Relaxed structures: Pm-3m YZn(110) on Fm-3m TaN(100)

6 cells of YZn(110) on 11 of TaN(100), with [001] along [01-3]; the film is strained by +2.4% and −3.4% in the plane and +0.6% along its normal. The learned potential PET-MAD placed the film on the substrate, for up to three pairs of terminations. DFT then relaxed up to 6 Å on each side of the interface, with the rest of the substrate held and the rest of the film rigid, and the same atoms of each slab alone.

The interface (66 N, 66 Ta, 30 Y and 30 Zn atoms), relaxed in r2SCAN+rVV10:
192
Lattice="3.1032 6.2063 0 -12.4126 9.3095 0 0 0 38.4" pbc="T T F"
N -3.381 3.003 7.202
N -0.277 3.003 7.202
N -6.484 6.106 7.202
N -3.381 6.106 7.202
N -0.277 6.106 7.202
N 2.826 6.106 7.202
N -9.587 9.209 7.202
N -6.484 9.209 7.202
N -3.381 9.209 7.202
N -9.587 12.312 7.202
N -6.484 12.312 7.202
Ta -1.831 1.448 7.564
Ta -4.934 4.551 7.564
Ta -1.831 4.551 7.564
Ta 1.273 4.551 7.564
Ta -8.037 7.654 7.564
Ta -4.934 7.654 7.564
Ta -1.831 7.654 7.564
Ta -11.14 10.757 7.564
Ta -8.037 10.757 7.564
Ta -4.934 10.757 7.564
Ta -8.037 13.86 7.564
Ta -3.341 3.025 9.489
Ta -0.238 3.025 9.489
Ta -6.444 6.128 9.489
Ta -3.341 6.128 9.489
Ta -0.238 6.128 9.489
Ta 2.865 6.128 9.489
Ta -9.547 9.231 9.489
Ta -6.444 9.231 9.489
Ta -3.341 9.231 9.489
Ta -9.547 12.334 9.489
Ta -6.444 12.334 9.489
N -1.789 1.476 9.74
N -4.892 4.58 9.74
N -1.789 4.58 9.74
N 1.314 4.58 9.74
N -7.995 7.683 9.74
N -4.892 7.683 9.74
N -1.789 7.683 9.74
N -11.098 10.786 9.74
N -7.995 10.786 9.74
N -4.892 10.786 9.74
N -7.995 13.889 9.74
N -3.404 3.011 11.744
N -0.301 3.011 11.744
N -6.507 6.114 11.744
N -3.404 6.114 11.744
N -0.301 6.114 11.744
N 2.802 6.114 11.744
N -9.61 9.217 11.744
N -6.507 9.217 11.744
N -3.404 9.217 11.744
N -9.61 12.32 11.744
N -6.507 12.32 11.744
Ta -1.844 1.462 11.955
Ta -4.947 4.565 11.955
Ta -1.844 4.565 11.955
Ta 1.259 4.565 11.955
Ta -8.05 7.668 11.955
Ta -4.947 7.668 11.955
Ta -1.844 7.668 11.955
Ta -11.154 10.771 11.955
Ta -8.05 10.771 11.955
Ta -4.947 10.771 11.955
Ta -8.05 13.874 11.955
Ta -0.035 0.176 13.919
Ta 0.019 3.228 13.93
Ta -3.163 3.255 13.923
Ta -6.226 6.316 13.934
Ta -3.119 6.351 13.929
Ta -0.017 6.351 13.939
Ta -9.313 9.437 13.93
Ta -3.104 9.443 13.943
Ta -6.241 9.479 13.911
Ta -9.339 12.532 13.937
Ta -6.195 12.511 13.933
N -1.6 1.72 14.198
N -1.574 4.772 14.178
N 1.533 4.802 14.203
N -7.771 7.876 14.214
N -4.7 7.898 14.182
N -7.784 14.085 14.165
N -4.684 4.798 14.257
N -1.584 7.872 14.265
N -10.871 10.969 14.26
N -7.796 11.001 14.255
N -4.668 10.966 14.256
N -0.144 0.198 16.148
N -6.317 9.485 16.131
N -3.227 3.17 16.161
N 0.037 3.213 16.212
N -6.294 6.225 16.211
N -0.015 6.238 16.236
N -3.224 6.319 16.222
N -9.37 9.324 16.247
N -9.369 12.41 16.219
N -6.291 12.547 16.222
Ta -1.683 4.651 16.341
N -3.178 9.347 16.261
Ta -7.991 14.071 16.33
Ta -1.628 1.724 16.421
Ta 1.624 4.714 16.425
Ta -7.757 7.857 16.436
Ta -4.887 7.852 16.358
Ta -4.712 4.702 16.491
Ta -1.591 7.8 16.491
Ta -10.908 10.902 16.5
Ta -7.844 10.939 16.518
Ta -4.763 10.917 16.48
Ta -0.214 3.27 18.413
Ta -6.253 9.18 18.437
Ta -12.27 9.42 18.4
Ta -6.265 12.396 18.426
N -7.769 13.968 18.428
Ta -3.264 3.09 18.52
N -1.642 4.739 18.506
N 1.506 4.855 18.541
Ta -6.305 6.119 18.502
Ta -3.006 6.311 18.457
Ta -0.132 6.471 18.467
N -4.66 7.797 18.473
Ta -9.417 9.481 18.49
Ta -3.203 9.586 18.529
N -1.57 1.629 18.648
N -7.883 7.771 18.628
Ta -9.403 12.443 18.584
N -4.591 4.797 18.726
N -1.752 7.957 18.765
N -7.774 10.888 18.782
N -4.862 10.862 18.784
N -10.989 11.069 18.773
Zn -10.776 8.247 20.599
Zn -1.277 4.989 20.79
Zn -5.119 8.028 20.831
Y 1.59 5.44 20.871
Y -7.956 7.364 21.018
Zn -2.269 2.514 21.117
Y -4.272 4.986 21.092
Y -7.188 10.697 21.054
Y -11.365 11.107 21.074
Y -1.983 7.841 21.152
Zn -3.949 10.453 21.175
Zn -9.058 12.706 21.553
Y -1.268 3.775 23.579
Y -4.477 8.916 23.644
Y -7.53 14.127 23.622
Zn -4.453 3.419 23.695
Zn 1.81 4.409 23.677
Zn -3.052 6.219 23.748
Zn -7.509 8.665 23.687
Zn -0.003 0.989 23.76
Y -6.237 5.904 23.757
Y 0.078 6.956 23.759
Zn -6.128 11.457 23.771
Y -9.296 11.051 23.911
Zn -2.245 2.239 26.257
Y 0.858 2.756 26.257
Y -3.796 4.825 26.257
Zn -0.693 5.342 26.257
Y 2.41 5.859 26.257
Y -8.451 6.893 26.257
Zn -5.348 7.411 26.257
Y -2.245 7.928 26.257
Zn -10.003 9.479 26.257
Y -6.899 9.996 26.257
Zn -3.796 10.514 26.257
Zn -8.451 12.582 26.257
Zn 0.086 1.206 28.804
Y -1.466 3.794 28.763
Zn 1.638 4.309 28.804
Y -6.121 5.863 28.763
Zn -3.017 6.378 28.804
Y 0.085 6.897 28.763
Zn -7.671 8.446 28.804
Y -4.569 8.966 28.763
Zn -1.465 9.481 28.804
Y -9.224 11.035 28.763
Zn -6.12 11.549 28.804
Y -7.672 14.138 28.763
Zn -2.24 2.235 31.244
Zn -0.689 5.338 31.244
Zn -5.343 7.407 31.244
Zn -9.998 9.475 31.244
Zn -3.792 10.51 31.244
Zn -8.447 12.579 31.244
Y 0.86 2.75 31.264
Y -3.795 4.819 31.264
Y 2.412 5.853 31.264
Y -8.45 6.888 31.264
Y -2.243 7.922 31.264
Y -6.898 9.991 31.264

The slab of Fm-3m TaN(100) alone (66 N and 66 Ta atoms), relaxed in r2SCAN+rVV10:
132
Lattice="3.1032 6.2063 0 -12.4126 9.3095 0 0 0 25.6" pbc="T T F"
N -3.381 3.003 7.031
N -0.277 3.003 7.031
N -6.484 6.106 7.031
N -3.381 6.106 7.031
N -0.277 6.106 7.031
N 2.826 6.106 7.031
N -9.587 9.209 7.031
N -6.484 9.209 7.031
N -3.381 9.209 7.031
N -9.587 12.312 7.031
N -6.484 12.312 7.031
Ta -1.831 1.448 7.392
Ta -4.934 4.551 7.392
Ta -1.831 4.551 7.392
Ta 1.273 4.551 7.392
Ta -8.037 7.654 7.392
Ta -4.934 7.654 7.392
Ta -1.831 7.654 7.392
Ta -11.14 10.757 7.392
Ta -8.037 10.757 7.392
Ta -4.934 10.757 7.392
Ta -8.037 13.86 7.392
Ta -3.341 3.025 9.318
Ta -0.238 3.025 9.318
Ta -6.444 6.128 9.318
Ta -3.341 6.128 9.318
Ta -0.238 6.128 9.318
Ta 2.865 6.128 9.318
Ta -9.547 9.231 9.318
Ta -6.444 9.231 9.318
Ta -3.341 9.231 9.318
Ta -9.547 12.334 9.318
Ta -6.444 12.334 9.318
N -1.789 1.476 9.569
N -4.892 4.58 9.569
N -1.789 4.58 9.569
N 1.314 4.58 9.569
N -7.995 7.683 9.569
N -4.892 7.683 9.569
N -1.789 7.683 9.569
N -11.098 10.786 9.569
N -7.995 10.786 9.569
N -4.892 10.786 9.569
N -7.995 13.889 9.569
N -3.404 3.011 11.572
N -0.301 3.011 11.572
N -6.507 6.114 11.572
N -3.404 6.114 11.572
N -0.301 6.114 11.572
N 2.802 6.114 11.572
N -9.61 9.217 11.572
N -6.507 9.217 11.572
N -3.404 9.217 11.572
N -9.61 12.32 11.572
N -6.507 12.32 11.572
Ta -1.844 1.462 11.784
Ta -4.947 4.565 11.784
Ta -1.844 4.565 11.784
Ta 1.259 4.565 11.784
Ta -8.05 7.668 11.784
Ta -4.947 7.668 11.784
Ta -1.844 7.668 11.784
Ta -11.154 10.771 11.784
Ta -8.05 10.771 11.784
Ta -4.947 10.771 11.784
Ta -8.05 13.874 11.784
Ta 0.037 0.079 13.746
Ta -3.066 3.187 13.744
Ta 0.037 3.179 13.743
Ta -6.169 6.286 13.742
Ta -3.066 6.285 13.745
Ta 0.038 6.286 13.741
Ta -9.271 9.383 13.741
Ta -6.169 9.389 13.745
Ta -3.064 9.382 13.742
Ta -9.274 12.496 13.743
Ta -6.168 12.485 13.745
N -10.833 10.935 14.05
N -1.527 1.626 14.054
N -4.631 4.729 14.052
N -1.524 4.73 14.054
N 1.577 4.728 14.051
N -7.732 7.831 14.051
N -4.628 7.83 14.056
N -1.522 7.831 14.052
N -7.734 10.933 14.051
N -4.624 10.933 14.052
N -7.73 14.037 14.054
N -3.155 3.147 16.035
N -0.048 3.128 16.031
N -6.256 6.25 16.03
N -3.153 6.233 16.036
N -0.05 6.246 16.029
N 3.053 6.24 16.036
N -9.359 9.34 16.027
N -6.257 9.346 16.037
N -3.152 9.335 16.028
N -6.256 12.433 16.034
N -9.362 12.457 16.032
Ta 1.489 4.688 16.25
Ta -7.817 7.786 16.249
Ta -1.601 7.788 16.25
Ta -10.906 10.892 16.248
Ta -1.61 1.588 16.253
Ta -4.722 4.687 16.251
Ta -1.593 4.688 16.253
Ta -4.704 7.79 16.256
Ta -7.822 10.891 16.25
Ta -4.691 10.891 16.25
Ta -7.802 13.997 16.253
Ta -0.013 0.039 18.183
Ta -3.105 3.147 18.183
Ta -0.02 3.144 18.182
Ta -3.119 6.25 18.184
Ta -6.211 6.259 18.183
Ta -0.006 6.25 18.183
Ta -9.321 9.355 18.181
Ta -6.212 9.357 18.183
Ta -3.123 9.351 18.182
Ta -9.31 12.463 18.181
Ta -6.228 12.458 18.182
N -1.561 1.59 18.581
N -4.667 4.692 18.566
N -1.564 4.705 18.576
N 1.538 4.691 18.567
N -7.77 7.802 18.564
N -4.667 7.803 18.584
N -1.564 7.804 18.563
N -10.873 10.909 18.561
N -7.77 10.901 18.573
N -4.667 10.915 18.57
N -7.768 14.014 18.583

The strained slab of Pm-3m YZn(110) alone (30 Y and 30 Zn atoms), relaxed in r2SCAN+rVV10:
60
Lattice="3.1032 6.2063 0 -12.4126 9.3095 0 0 0 23.04" pbc="T T F"
Y 0.63 2.596 6.507
Y -3.953 4.644 6.504
Y 2.254 5.678 6.504
Y -8.68 6.734 6.508
Y -2.473 7.768 6.507
Y -7.055 9.815 6.505
Zn -2.475 2.014 6.565
Zn -0.848 5.225 6.565
Zn -5.578 7.185 6.564
Zn -10.157 9.362 6.565
Zn -3.95 10.397 6.565
Zn -8.682 12.357 6.564
Zn 1.444 4.14 8.946
Zn -7.865 8.278 8.946
Zn -1.659 9.312 8.946
Zn -0.113 1.031 8.962
Y -1.66 3.619 9.021
Y -6.319 5.689 9.043
Zn -3.216 6.203 8.962
Y -0.113 6.723 9.044
Y -4.763 8.791 9.021
Y -9.422 10.861 9.043
Zn -6.319 11.375 8.962
Y -7.866 13.963 9.021
Zn -2.438 2.068 11.525
Y 0.665 2.585 11.525
Y -3.99 4.654 11.525
Zn -0.887 5.171 11.525
Y 2.216 5.688 11.525
Y -8.645 6.723 11.525
Zn -5.542 7.24 11.525
Y -2.438 7.757 11.525
Zn -10.196 9.308 11.525
Y -7.093 9.826 11.525
Zn -3.99 10.343 11.525
Zn -8.645 12.412 11.525
Y -1.66 3.623 14.031
Y -6.314 5.692 14.031
Y -0.108 6.726 14.031
Y -4.763 8.795 14.031
Y -9.418 10.864 14.031
Y -7.866 13.967 14.031
Zn -0.107 1.035 14.072
Zn 1.444 4.138 14.072
Zn -3.21 6.207 14.072
Zn -7.865 8.275 14.072
Zn -1.659 9.31 14.072
Zn -6.314 11.378 14.072
Zn -2.434 2.064 16.512
Y 0.666 2.579 16.532
Y -3.989 4.648 16.532
Zn -0.882 5.167 16.512
Y 2.218 5.682 16.532
Y -8.643 6.717 16.532
Zn -5.537 7.236 16.512
Y -2.437 7.751 16.532
Zn -10.192 9.305 16.512
Y -7.092 9.82 16.532
Zn -3.986 10.339 16.512
Zn -8.64 12.408 16.512
